Relaxed crystal structures

Ag4CdGe2S7 (Cc), relaxed in r2SCAN:
{"group": "Cc", "cell": {"a": 17.568, "b": 6.834, "c": 10.588, "beta": 93.36}, "sites": [["Ag", "4a", 0, 0.1178, 0], ["Ag", "4a", 0.0683, 0.2998, 0.3547], ["Ag", "4a", 0.2182, 0.3148, 0.0744], ["Ag", "4a", 0.2752, 0.1703, 0.4543], ["Cd", "4a", 0.4275, 0.1697, 0.1657], ["Ge", "4a", 0.138, 0.1799, 0.711], ["Ge", "4a", 0.349, 0.3279, 0.7849], ["S", "4a", 0.046, 0.3245, 0.8143], ["S", "4a", 0.1098, 0.1252, 0.1656], ["S", "4a", 0.1636, 0.3421, 0.5412], ["S", "4a", 0.2445, 0.1722, 0.8571], ["S", "4a", 0.3185, 0.3591, 0.2557], ["S", "4a", 0.3895, 0.1852, 0.6127], ["S", "4a", 0.4398, 0.2917, 0.9379]]}

CdBeS2 (Pna21), relaxed in r2SCAN:
{"group": "Pna2_1", "cell": {"a": 6.443, "b": 7.657, "c": 6.196}, "sites": [["Cd", "4a", 0.0892, 0.1223, 0], ["Be", "4a", 0.0707, 0.6257, 0.0008], ["S", "4a", 0.0502, 0.596, 0.6592], ["S", "4a", 0.1111, 0.1543, 0.5927]]}

HgCd4S5 (R3m), relaxed in r2SCAN:
{"group": "R3m", "cell": {"a": 4.165, "c": 50.949}, "sites": [["Hg", "3a", 0, 0, 0], ["Cd", "3a", 0, 0, 0.1996], ["Cd", "3a", 0, 0, 0.3999], ["Cd", "3a", 0, 0, 0.5994], ["Cd", "3a", 0, 0, 0.7998], ["S", "3a", 0, 0, 0.0503], ["S", "3a", 0, 0, 0.2496], ["S", "3a", 0, 0, 0.45], ["S", "3a", 0, 0, 0.6494], ["S", "3a", 0, 0, 0.8498]]}

HgCd4S5 (Cmc21), relaxed in r2SCAN:
{"group": "Cmc2_1", "cell": {"a": 20.844, "b": 7.22, "c": 6.785}, "sites": [["Hg", "4a", 0, 0.3323, 0], ["Cd", "8b", 0.2002, 0.3338, 0.0014], ["Cd", "8b", 0.3996, 0.333, 0.0006], ["S", "4a", 0, 0.331, 0.3795], ["S", "8b", 0.2001, 0.3337, 0.3773], ["S", "8b", 0.399, 0.3344, 0.3763]]}

HgCd4S5 (P63mc), no spin, relaxed in r2SCAN:
{"group": "P6_3mc", "cell": {"a": 4.171, "c": 33.888}, "sites": [["Hg", "2b", "1/3", "2/3", 0], ["Cd", "2b", "1/3", "2/3", 0.1997], ["Cd", "2b", "1/3", "2/3", 0.3989], ["Cd", "2b", "1/3", "2/3", 0.6], ["Cd", "2b", "1/3", "2/3", 0.7994], ["S", "2b", "1/3", "2/3", 0.0758], ["S", "2b", "1/3", "2/3", 0.275], ["S", "2b", "1/3", "2/3", 0.4743], ["S", "2b", "1/3", "2/3", 0.6753], ["S", "2b", "1/3", "2/3", 0.8746]]}

Mg2CdZn2S5 (I-4m2), relaxed in r2SCAN:
{"group": "I-4m2", "cell": {"a": 3.943, "c": 28.148}, "sites": [["Mg", "4e", 0, 0, 0.3931], ["Cd", "2a", 0, 0, 0], ["Zn", "4e", 0, 0, 0.2041], ["S", "2c", 0, 0.5, 0.25], ["S", "4f", 0, 0.5, 0.0562], ["S", "4f", 0, 0.5, 0.6581]]}

Mg2CdZn2S5 (Cmc21), relaxed in r2SCAN:
{"group": "Cmc2_1", "cell": {"a": 19.731, "b": 6.89, "c": 6.441}, "sites": [["Cd", "4a", 0, 0.3264, 0], ["Mg", "8b", 0.2006, 0.3323, -0.001], ["Zn", "8b", 0.4, 0.3379, -0.0001], ["S", "4a", 0, 0.3169, 0.3954], ["S", "8b", 0.1959, 0.3304, 0.3799], ["S", "8b", 0.3962, 0.3484, 0.3634]]}

CdBeS2 (I-42d), relaxed in r2SCAN:
{"group": "I-42d", "cell": {"a": 5.47, "c": 10.183}, "sites": [["Cd", "4a", 0, 0, 0], ["Be", "4b", 0, 0, 0.5], ["S", "8d", 0.3137, 0.25, 0.125]]}
